Relaxed structures from a DFT study of these cases:
- an O vacancy near the interface of amorphous HfO2 on amorphous InGa3Zn2O8
- an O vacancy with added F near the interface of amorphous HfO2 on amorphous InGa3Zn2O8

They can include metastable forms and reference structures, such as a clean host or a free molecule. Learned potentials proposed many of the starting structures, and made any amorphous part.

A periodic cell (FGa30Hf40In10O160Zn20, charge -1), relaxed in r2SCAN:
261
Lattice="11 0 0 0 11 0 0 0 25.96" pbc="T T T"
O 6.285 8.402 0.014
Ga 0.889 4.833 0.188
O 0.632 1.334 0.403
Ga 1.825 9.391 0.593
O 4.547 5.73 0.701
O 4.348 10.989 0.66
O 10.332 5.863 0.93
O 0.402 8.214 0.879
O 3.472 8.479 0.851
Zn 4.844 1.898 0.96
In 9.775 2.446 1.105
O 7.762 9.954 1.282
O 1.865 5.522 1.645
Zn 7.355 0.837 1.724
O 7.186 5.826 1.718
Zn 7.088 7.978 1.797
In 9.821 9.802 1.821
O 1.141 10.42 2.014
Ga 1.452 1.327 2.148
O 3.196 2.053 2.073
O 6.292 2.628 2.149
Zn 5.734 4.554 2.137
Ga 4.555 9.762 2.078
Ga 0.563 6.804 2.239
O 9 7.735 2.339
O 0.672 3.096 2.362
In 3.521 6.768 2.397
O 9.377 0.894 2.485
Ga 8.91 5.686 2.547
O 9.035 3.782 2.608
Zn 2.695 3.832 2.742
O 5.248 8.067 2.832
O 5.867 0.018 2.942
O 1.839 7.898 2.98
O 4.226 4.984 3.382
O 3.446 10.195 3.516
Zn 4.213 1.025 3.596
Zn 7.673 2.835 3.633
O 10.658 5.871 3.559
Ga 1.634 9.64 3.739
Ga 0.086 4.097 3.827
O 10.245 9.667 3.914
O 1.259 0.902 4.114
O 8.243 6.05 4.331
In 9.096 7.971 4.518
Ga 6.781 10.611 4.486
In 10.155 0.753 4.572
O 7.119 8.84 4.632
O 1.88 4.199 4.662
Ga 5.425 7.858 4.71
O 3.938 2.438 4.756
O 8.049 0.95 4.932
O 10.281 2.966 5.036
O 3.417 6.987 4.977
O 6.755 3.527 5.12
Ga 3.505 5.165 5.201
O 1.373 8.985 5.42
In 2.114 2.157 5.633
Ga 7.25 5.191 5.563
O 5.833 6.336 5.669
O 5.838 0.274 5.918
Zn 5.141 2.914 6.149
Ga 2.788 8.231 6.299
O 4.75 8.709 6.272
O 9.663 7.934 6.505
O 10.636 0.262 6.593
Ga 7.423 1.13 6.741
Zn 0.009 9.342 6.711
Ga 10.382 3.41 6.821
O 3.997 4.456 6.859
F 3.655 1.302 7.112
Ga 4.62 10.477 7.059
O 1.037 2.718 7.283
O 7.88 5.216 7.32
O 10.481 5.158 7.295
O 2.862 9.974 7.29
Zn 5.622 7.237 7.367
O 6.304 2.339 7.585
O 9.058 2.327 7.586
Ga 9.063 6.638 7.647
O 2.028 7.385 7.79
O 8.174 10.796 7.856
Ga 9.847 0.586 8.228
Zn 0.907 5.877 8.247
O 7.324 7.663 8.258
O 5.615 10.419 8.614
In 7.66 3.596 8.691
O 0.296 9.772 8.713
Ga 4.189 4.665 8.794
O 4.524 6.64 8.869
Ga 7.31 9.448 8.866
Ga 2.14 10.157 8.928
Zn 1.822 2.553 8.959
Zn 5.399 1.505 9.162
O 10.12 6.872 9.23
O 3.77 2.9 9.252
Ga 2.811 7.338 9.525
O 5.995 4.616 9.641
O 2.352 5.432 9.637
O 1.966 0.709 9.865
O 3.332 9.099 9.914
Ga 10.625 8.647 10.035
O 9.876 1.001 10.053
O 7.136 2.015 10.083
O 8.87 9.326 10.148
In 6.287 6.66 10.171
O 8.837 4.132 10.462
O 6.367 8.852 10.504
O 1.199 7.734 10.633
O 1.142 3.059 10.736
Ga 9.515 5.848 10.7
O 4.827 0.728 10.84
Ga 4.812 9.903 10.76
Ga 8.267 0.905 11.016
Zn 0.5 0.44 11.092
In 3.268 1.986 11.222
O 8.101 6.838 11.208
Ga 1.811 4.743 11.396
Zn 7.137 3.441 11.516
O 10.95 5.264 11.687
Ga 7.905 8.79 11.7
O 3.497 4.001 11.783
O 5.03 6.708 11.872
O 0.069 9.614 11.871
In 10.215 3.121 11.996
O 7.676 10.662 12.236
O 8.278 2.09 12.51
Ga 4.704 5.078 12.529
Ga 1.087 8.031 12.498
O 4.643 9.468 12.525
O 10.92 1.276 12.783
O 2.707 0.883 12.905
O 2.083 6.314 12.851
O 6.228 4.157 12.968
Zn 5.686 8.028 13.231
O 1.242 3.686 13.329
O 10.554 7.369 13.405
O 7.586 8.226 13.407
Zn 10.319 10.425 13.443
Zn 3.408 10.212 13.655
O 9.677 4.182 13.816
Hf 0.239 5.489 13.868
Hf 7.368 0.793 14.072
Hf 1.481 1.898 14.093
O 2.071 8.619 14.069
O 4.304 5.245 14.398
Zn 8.902 7.408 14.543
O 5.672 2.021 14.684
Hf 3.149 6.908 14.709
O 8.893 10.672 14.732
Hf 5.765 4.019 15.02
O 4.891 7.925 15.002
O 0.519 10.838 15.052
O 8.399 2.124 15.345
O 6.096 10.614 15.29
O 1.652 5.636 15.378
O 2.946 2.382 15.497
O 7.352 5.054 15.594
O 10.076 5.928 15.628
O 3.279 10.557 15.558
O 0.277 2.256 15.723
Hf 9.157 4.046 15.816
Hf 9.892 0.848 16.1
Hf 4.575 0.982 16.107
O 7.93 7.856 16.171
Hf 1.535 9.47 16.152
Hf 6.149 8.856 16.421
O 2.661 7.664 16.605
O 10.97 8.106 16.697
O 5.406 3.942 17.009
Hf 1.794 2.988 17.137
O 10.959 4.125 17.093
Hf 0.682 6.211 17.081
O 10.119 10.381 17.49
O 5.931 1.209 17.6
O 5.466 7.184 17.564
O 8.439 4.271 17.728
Hf 9.122 8.491 17.738
Hf 6.855 5.63 17.78
O 9.49 1.834 17.883
O 3.48 1.887 17.892
O 4.929 9.711 17.925
O 7.486 9.706 17.887
O 2.124 10.083 17.904
O 2.189 4.812 18.018
Hf 3.674 8.078 18.424
O 1.02 1.757 18.535
O 8.239 6.845 18.684
Hf 5.268 2.85 18.782
Hf 10.043 3.647 18.912
O 10.754 5.767 18.919
O 1.648 7.508 18.986
Hf 10.073 0.418 19.24
Hf 6.402 10.946 19.201
Hf 2.671 0.496 19.312
O 6.071 4.776 19.401
O 10.135 8.443 19.537
O 3.83 6.46 19.673
O 6.912 2.1 19.777
Hf 1.78 5.613 19.918
O 4.625 0.929 19.982
O 3.249 9.424 20.085
O 8.359 10.808 20.106
O 0.769 10.795 20.195
O 0.73 3.888 20.324
O 8.858 4.534 20.284
O 4.19 3.443 20.426
Hf 9.465 6.509 20.448
O 9.854 2.077 20.458
Hf 0.97 8.77 20.505
O 6.134 9.748 20.912
O 2.366 1.605 21.122
Hf 4.749 5.326 21.166
Hf 7.608 3.248 21.273
O 0.411 6.794 21.273
O 8.045 7.686 21.306
Hf 0.557 2.273 21.528
O 2.661 5.58 21.742
Hf 8.088 9.632 21.791
Hf 4.371 9.049 21.854
O 10.255 9.444 21.927
Hf 4.217 2.01 21.993
O 6.649 4.905 21.965
O 5.292 7.181 22.007
O 2.289 8.438 22.139
O 6.235 2.139 22.49
O 9.147 5.738 22.494
O 4.236 10.966 22.516
O 8.719 2.804 22.916
O 4.258 3.974 22.893
Hf 7.243 6.676 22.947
O 0.495 3.454 23.124
Hf 1.643 6.761 23.071
O 0.435 0.921 23.233
O 7.172 8.715 23.467
O 8.654 10.779 23.453
Hf 10.647 10.143 23.721
Hf 9.688 4.362 23.847
O 3.188 1.713 24.014
O 0.376 8.217 23.984
O 4.282 8.928 23.997
Hf 7.137 2.202 24.391
O 5.814 5.964 24.445
O 3.116 6.355 24.394
O 0.318 5.789 24.493
Hf 3.948 10.863 24.563
O 6.096 0.323 24.676
Hf 1.288 2.15 24.676
Hf 4.156 4.477 24.781
O 8.457 6.655 24.756
O 8.044 3.965 25.012
O 1.952 10.335 24.992
Hf 7.504 9.943 25.129
Hf 4.649 7.459 25.329
O 5.459 3.01 25.382
O 2.338 3.816 25.442
Hf 10.2 7.359 25.382
O 9.585 9.419 25.433
O 10.685 3.494 25.519
Zn 7.212 5.495 25.812
O 8.237 1.322 25.886

A periodic cell (FGa30Hf40In10O160Zn20, net moment 1 μB), relaxed in r2SCAN:
261
Lattice="11 0 0 0 11 0 0 0 25.96" pbc="T T T"
O 6.308 8.375 0.01
Ga 0.874 4.846 0.202
O 0.642 1.345 0.384
Ga 1.819 9.336 0.53
O 4.531 5.73 0.722
O 4.286 10.987 0.652
O 0.611 7.974 0.77
Zn 4.767 1.893 0.949
O 3.464 8.447 0.902
O 10.266 5.811 0.967
In 9.736 2.461 1.119
O 7.704 9.955 1.326
Zn 7.287 0.856 1.713
O 1.845 5.507 1.685
O 7.213 5.875 1.716
Zn 7.115 7.968 1.796
In 9.79 9.841 1.84
O 1.011 10.338 1.895
Ga 1.4 1.31 2.121
O 3.157 2.053 2.141
Zn 5.735 4.587 2.074
Ga 4.513 9.754 2.071
O 6.181 2.614 2.154
Ga 0.491 6.76 2.273
O 9.098 7.801 2.338
O 0.58 3.046 2.418
O 9.35 0.87 2.473
In 3.46 6.786 2.451
O 8.837 3.684 2.593
Ga 8.905 5.558 2.563
Zn 2.687 3.867 2.692
O 5.247 8.077 2.842
O 5.791 0.03 2.969
O 1.669 7.851 3.185
O 4.301 4.963 3.381
O 3.328 10.158 3.428
Zn 4.103 1.007 3.599
O 10.592 5.769 3.574
Zn 7.491 2.816 3.665
Ga 1.478 9.669 3.699
O 1.165 0.742 3.999
Ga 0.255 4.083 3.959
O 10.317 9.673 4.014
O 8.18 6.052 4.307
In 10.089 0.847 4.52
O 1.996 4.373 4.513
In 9.096 7.951 4.49
Ga 6.774 10.634 4.457
Ga 5.452 7.884 4.7
O 7.12 8.866 4.665
O 8.001 1.004 4.881
O 3.495 6.992 4.857
O 10.394 2.958 5.128
O 3.743 1.818 5.224
O 6.58 3.546 5.159
Ga 3.539 5.143 5.167
Ga 7.21 5.188 5.564
O 1.655 9.459 5.612
O 5.877 6.429 5.709
In 1.977 1.007 5.945
O 5.933 0.185 6
Ga 2.772 8.114 6.118
Zn 4.962 2.897 6.159
O 4.603 8.715 6.364
O 9.761 7.973 6.457
O 10.87 0.448 6.576
Zn 10.982 9.441 6.717
Ga 7.41 1.166 6.753
O 4.125 4.584 6.842
F 1.881 2.868 6.916
Ga 10.365 3.444 6.895
O 10.571 5.241 7.116
Ga 4.797 10.382 7.159
O 8.752 2.414 7.344
O 7.928 5.241 7.298
Zn 5.688 7.248 7.409
O 3.1 0.017 7.474
O 6.13 2.299 7.614
Ga 9.136 6.657 7.588
O 2.08 7.439 7.678
O 8.364 10.868 7.82
Ga 9.909 0.987 8.244
Zn 0.936 5.906 8.193
O 7.433 7.714 8.186
O 10.94 2.567 8.402
In 7.578 3.628 8.662
O 0.475 9.743 8.66
O 5.806 10.444 8.688
Ga 4.172 4.677 8.77
Ga 7.54 9.472 8.838
Zn 1.738 2.627 8.936
O 4.562 6.68 8.88
Ga 2.221 10.321 8.947
Zn 5.379 1.562 9.204
O 3.711 2.855 9.159
O 10.217 6.857 9.19
Ga 2.864 7.395 9.424
O 2.373 5.452 9.534
O 5.956 4.637 9.603
O 3.492 9.167 9.623
O 1.918 0.759 9.995
Ga 10.753 8.654 9.987
O 7.081 2.065 10.109
O 8.989 9.276 10.136
O 9.779 0.97 10.152
In 6.315 6.663 10.185
O 8.826 4.128 10.434
O 6.47 8.828 10.471
Ga 9.556 5.83 10.65
O 1.359 7.792 10.596
Ga 4.929 9.902 10.639
O 4.78 0.739 10.789
O 1.262 3.118 10.826
Zn 0.414 0.407 11.104
Ga 8.189 0.925 11.056
In 3.216 2.035 11.242
O 8.149 6.817 11.169
Ga 1.881 4.842 11.377
Zn 7.22 3.504 11.571
O 3.59 4.081 11.652
O 10.983 5.261 11.652
Ga 7.991 8.774 11.676
O 5.077 6.749 11.886
O 0.098 9.576 11.862
In 10.268 3.097 11.969
O 7.632 10.643 12.234
O 4.637 9.482 12.406
O 8.281 2.096 12.533
Ga 4.745 5.114 12.538
Ga 1.14 8.026 12.486
O 10.977 1.279 12.813
O 2.114 6.303 12.801
O 2.836 0.937 12.964
O 6.248 4.179 12.989
Zn 5.732 8.099 13.2
O 1.31 3.691 13.366
O 10.601 7.366 13.378
O 7.638 8.211 13.372
Zn 10.377 10.396 13.463
Zn 3.465 10.215 13.639
O 9.72 4.153 13.789
Hf 0.262 5.478 13.85
O 2.136 8.621 14.024
Hf 7.398 0.792 14.101
Hf 1.545 1.904 14.121
O 4.295 5.251 14.383
Zn 8.952 7.427 14.551
O 5.716 2.023 14.703
Hf 3.183 6.932 14.71
O 8.927 10.666 14.727
Hf 5.735 4.016 15.043
O 4.928 7.958 14.954
O 0.54 10.792 15.045
O 6.117 10.608 15.285
O 8.455 2.12 15.352
O 1.66 5.683 15.354
O 3.02 2.425 15.514
O 3.305 10.562 15.541
O 7.331 5.056 15.584
O 10.071 5.937 15.588
O 0.388 2.178 15.782
Hf 9.131 4.073 15.792
Hf 9.932 0.836 16.114
Hf 4.592 0.99 16.119
O 7.957 7.889 16.155
Hf 1.569 9.466 16.168
Hf 6.17 8.859 16.441
O 2.709 7.685 16.595
O 10.99 8.102 16.692
O 5.408 3.933 17.026
O 10.955 4.12 17.046
Hf 0.678 6.198 17.07
Hf 1.824 2.987 17.159
O 5.474 7.171 17.535
O 10.135 10.377 17.507
O 5.94 1.195 17.617
O 8.441 4.263 17.705
Hf 9.14 8.493 17.745
Hf 6.854 5.618 17.797
O 9.509 1.822 17.893
O 3.491 1.875 17.904
O 4.949 9.694 17.947
O 7.499 9.702 17.904
O 2.142 10.112 17.899
O 2.182 4.83 18.006
Hf 3.687 8.071 18.439
O 1.034 1.791 18.577
O 8.238 6.844 18.675
Hf 5.279 2.838 18.804
Hf 10.052 3.641 18.894
O 10.75 5.765 18.897
O 1.658 7.515 18.981
Hf 6.408 10.935 19.229
Hf 10.072 0.415 19.265
Hf 2.669 0.506 19.335
O 6.069 4.77 19.411
O 10.14 8.437 19.545
O 3.84 6.455 19.676
O 6.919 2.09 19.796
Hf 1.781 5.623 19.919
O 4.627 0.927 20
O 3.25 9.415 20.095
O 8.361 10.803 20.128
O 8.845 4.521 20.247
O 0.778 10.785 20.186
O 0.72 3.908 20.321
O 4.186 3.438 20.43
Hf 9.466 6.494 20.438
O 9.848 2.084 20.474
Hf 0.974 8.768 20.517
O 6.143 9.744 20.947
O 2.356 1.617 21.14
Hf 4.748 5.317 21.177
Hf 7.631 3.24 21.288
O 0.414 6.788 21.263
O 8.06 7.684 21.31
Hf 0.55 2.307 21.541
O 2.659 5.582 21.743
Hf 8.111 9.623 21.818
Hf 4.37 9.037 21.866
O 10.27 9.48 21.931
Hf 4.213 2.008 22
O 6.648 4.889 21.972
O 5.304 7.174 22.015
O 2.285 8.429 22.158
O 9.149 5.702 22.448
O 6.232 2.129 22.5
O 4.216 10.958 22.515
O 4.25 3.971 22.897
Hf 7.254 6.661 22.936
O 8.704 2.817 22.956
O 0.47 3.488 23.136
Hf 1.632 6.748 23.078
O 0.429 0.937 23.235
O 7.233 8.685 23.505
O 8.677 10.759 23.504
Hf 10.671 10.147 23.745
Hf 9.645 4.4 23.897
O 0.306 8.187 23.947
O 3.171 1.715 24.022
O 4.295 8.919 24.013
Hf 7.118 2.187 24.403
O 3.119 6.357 24.395
O 0.321 5.783 24.524
O 5.815 5.954 24.459
Hf 3.924 10.857 24.55
O 6.076 0.296 24.681
Hf 1.269 2.187 24.666
O 8.509 6.511 24.714
Hf 4.148 4.478 24.784
O 1.921 10.278 24.933
O 8.029 3.909 25.087
Hf 7.506 9.953 25.159
Hf 4.657 7.446 25.349
O 5.431 2.995 25.386
Hf 10.199 7.353 25.405
O 10.673 3.495 25.537
O 2.336 3.826 25.473
O 9.62 9.403 25.523
Zn 7.211 5.48 25.818
O 8.207 1.269 25.897

A periodic cell (FGa30Hf40In10O160Zn20, net moment 1 μB), relaxed in r2SCAN:
261
Lattice="11 0 0 0 11 0 0 0 25.96" pbc="T T T"
Ga 0.87 4.817 0.175
O 0.64 1.318 0.391
Ga 1.812 9.311 0.536
O 4.521 5.712 0.71
O 4.294 10.971 0.662
O 0.567 7.978 0.765
O 10.267 5.79 0.941
O 3.474 8.446 0.873
Zn 4.756 1.876 0.976
In 9.73 2.429 1.101
O 7.652 9.95 1.317
Zn 7.263 0.842 1.724
O 1.838 5.435 1.669
O 7.168 5.827 1.7
Zn 7.062 7.932 1.784
In 9.739 9.802 1.823
O 1.014 10.314 1.917
Ga 1.396 1.264 2.143
O 6.198 2.592 2.147
Zn 5.716 4.547 2.104
Ga 4.514 9.744 2.09
O 3.149 2.01 2.175
Ga 0.52 6.715 2.24
O 9.014 7.742 2.288
O 0.579 2.994 2.425
In 3.485 6.733 2.416
O 9.314 0.855 2.458
Ga 8.888 5.575 2.519
O 8.863 3.691 2.558
Zn 2.652 3.814 2.75
O 5.233 8.05 2.844
O 5.768 0.032 3.016
O 1.754 7.804 3.053
O 4.253 4.925 3.397
O 3.34 10.121 3.473
Zn 7.535 2.827 3.649
O 10.584 5.778 3.55
Zn 4.06 0.977 3.679
Ga 1.511 9.591 3.67
Ga 0.194 4.067 3.914
O 10.186 9.636 3.946
O 1.169 0.68 4.058
O 8.153 6.012 4.271
In 10.084 0.78 4.488
In 9.027 7.919 4.467
Ga 6.747 10.626 4.51
O 1.925 4.325 4.583
Ga 5.403 7.855 4.721
O 7.08 8.852 4.679
O 8.024 0.983 4.938
O 3.492 6.972 4.93
O 10.28 2.949 5.053
O 6.546 3.532 5.098
O 3.645 1.913 5.235
Ga 3.49 5.124 5.199
O 1.406 9.046 5.433
Ga 7.19 5.159 5.542
O 5.891 6.416 5.747
O 5.922 0.231 6.036
In 1.925 1.096 6.033
Zn 5.011 2.816 6.214
Ga 2.791 8.178 6.19
O 9.691 7.869 6.444
O 4.65 8.732 6.351
O 10.806 0.286 6.536
Zn 10.963 9.291 6.659
Ga 7.489 1.124 6.78
Ga 10.532 3.351 6.822
O 4.069 4.501 6.87
O 2.772 10.388 7.144
O 7.982 5.173 7.238
Ga 4.695 10.466 7.169
O 1.129 2.558 7.319
O 10.586 5.092 7.356
Zn 5.69 7.311 7.41
O 9.16 2.292 7.593
O 6.413 2.41 7.586
Ga 9.138 6.587 7.615
F 4.144 1.221 7.781
O 2.072 7.483 7.758
O 8.314 10.758 7.816
Ga 9.964 0.582 8.225
Zn 0.972 5.931 8.262
O 7.429 7.618 8.279
In 7.796 3.632 8.668
O 0.315 9.84 8.671
O 5.765 10.293 8.685
Ga 4.282 4.761 8.772
O 4.589 6.698 8.902
Ga 7.471 9.402 8.868
Ga 2.153 10.281 8.874
Zn 1.883 2.695 9
Zn 5.464 1.712 9.2
O 10.207 6.904 9.208
O 3.824 3.062 9.362
Ga 2.875 7.417 9.489
O 6.105 4.662 9.605
O 2.396 5.523 9.634
O 3.428 9.205 9.687
O 2.002 0.779 9.894
Ga 10.71 8.692 10.027
O 9.928 1.02 10.056
O 7.185 2.058 10.088
O 8.954 9.336 10.149
In 6.38 6.67 10.204
O 8.911 4.161 10.456
O 6.468 8.819 10.543
O 1.316 7.847 10.618
Ga 4.943 9.95 10.561
Ga 9.596 5.882 10.685
O 4.893 0.793 10.797
O 1.208 3.141 10.766
Ga 8.333 0.941 11.023
Zn 0.547 0.473 11.114
O 8.198 6.859 11.244
In 3.299 2.053 11.262
Ga 1.875 4.841 11.398
Zn 7.227 3.519 11.532
O 0.015 5.326 11.689
Ga 7.998 8.813 11.713
O 3.518 4.062 11.856
O 5.062 6.775 11.868
O 0.094 9.642 11.862
In 10.294 3.162 12.027
O 7.74 10.689 12.229
O 4.659 9.578 12.377
O 8.326 2.135 12.494
Ga 1.124 8.075 12.502
Ga 4.747 5.148 12.552
O 10.962 1.299 12.789
O 2.116 6.357 12.845
O 2.769 0.924 12.91
O 6.263 4.211 12.957
Zn 5.699 8.145 13.162
O 1.231 3.699 13.374
O 10.587 7.423 13.406
O 7.597 8.263 13.406
Zn 10.351 10.449 13.451
Zn 3.453 10.235 13.632
O 9.68 4.242 13.795
Hf 0.26 5.531 13.875
O 2.132 8.672 14.031
Hf 7.402 0.824 14.085
Hf 1.522 1.911 14.125
O 4.345 5.31 14.411
Zn 8.934 7.45 14.556
O 5.708 2.052 14.662
Hf 3.178 6.955 14.712
O 8.919 10.694 14.738
O 4.907 8.026 14.923
Hf 5.777 4.047 15.026
O 0.544 10.854 15.04
O 8.439 2.154 15.334
O 6.124 10.646 15.272
O 1.668 5.694 15.374
O 2.989 2.441 15.494
O 3.309 10.604 15.532
O 7.355 5.092 15.586
O 10.082 5.97 15.617
O 0.332 2.245 15.754
Hf 9.157 4.093 15.805
Hf 9.917 0.867 16.117
Hf 4.595 1.034 16.098
O 7.945 7.903 16.158
Hf 1.56 9.501 16.156
Hf 6.163 8.887 16.427
O 2.698 7.716 16.59
O 10.992 8.137 16.687
O 5.416 3.923 16.996
Hf 1.812 3.017 17.15
O 10.96 4.151 17.066
Hf 0.689 6.237 17.088
O 5.462 7.183 17.5
O 10.135 10.4 17.499
O 5.929 1.203 17.606
O 8.438 4.281 17.704
Hf 9.135 8.514 17.74
Hf 6.856 5.643 17.784
O 9.491 1.841 17.892
O 3.485 1.903 17.889
O 7.499 9.728 17.889
O 2.143 10.134 17.886
O 2.189 4.845 18.013
O 4.953 9.695 17.952
Hf 3.681 8.083 18.433
O 1.024 1.806 18.551
O 8.231 6.863 18.669
Hf 5.274 2.853 18.79
Hf 10.046 3.654 18.9
O 10.744 5.779 18.903
O 1.645 7.521 18.967
Hf 6.396 10.944 19.223
Hf 10.056 0.425 19.262
Hf 2.66 0.526 19.319
O 6.047 4.791 19.384
O 10.132 8.452 19.537
O 3.833 6.476 19.678
O 6.91 2.098 19.784
Hf 1.772 5.63 19.923
O 4.617 0.931 19.987
O 3.231 9.423 20.087
O 8.35 10.809 20.126
O 8.831 4.53 20.242
O 0.767 10.8 20.173
O 0.713 3.913 20.32
O 4.186 3.441 20.423
Hf 9.459 6.5 20.439
O 9.838 2.093 20.47
Hf 0.966 8.781 20.514
O 6.133 9.745 20.936
O 2.349 1.625 21.13
Hf 4.742 5.318 21.169
Hf 7.627 3.233 21.286
O 0.407 6.796 21.258
O 8.049 7.682 21.304
Hf 0.542 2.304 21.541
O 2.654 5.584 21.741
Hf 8.098 9.62 21.811
Hf 4.357 9.037 21.856
O 10.264 9.478 21.923
Hf 4.206 2.003 21.995
O 6.641 4.884 21.956
O 5.296 7.172 22.01
O 2.272 8.433 22.153
O 9.143 5.697 22.444
O 6.227 2.121 22.489
O 4.204 10.952 22.511
O 8.698 2.805 22.949
O 4.243 3.961 22.889
Hf 7.243 6.654 22.932
O 0.464 3.473 23.134
Hf 1.62 6.749 23.076
O 0.421 0.92 23.225
O 7.224 8.677 23.494
O 8.665 10.749 23.495
Hf 10.654 10.137 23.743
Hf 9.633 4.387 23.892
O 0.286 8.178 23.944
O 3.163 1.697 24.016
O 4.286 8.911 23.998
Hf 7.103 2.172 24.401
O 5.797 5.934 24.441
O 3.1 6.347 24.393
O 0.308 5.771 24.51
Hf 3.916 10.845 24.553
O 6.057 0.284 24.665
Hf 1.262 2.155 24.667
O 8.486 6.487 24.71
Hf 4.139 4.46 24.779
O 1.913 10.267 24.943
O 8.021 3.889 25.081
Hf 7.485 9.945 25.154
Hf 4.642 7.438 25.331
O 5.415 2.975 25.389
O 2.327 3.8 25.446
Hf 10.174 7.335 25.397
O 10.666 3.467 25.524
O 9.593 9.391 25.521
Zn 7.177 5.449 25.805
O 8.192 1.242 25.88
O 6.307 8.346 25.946
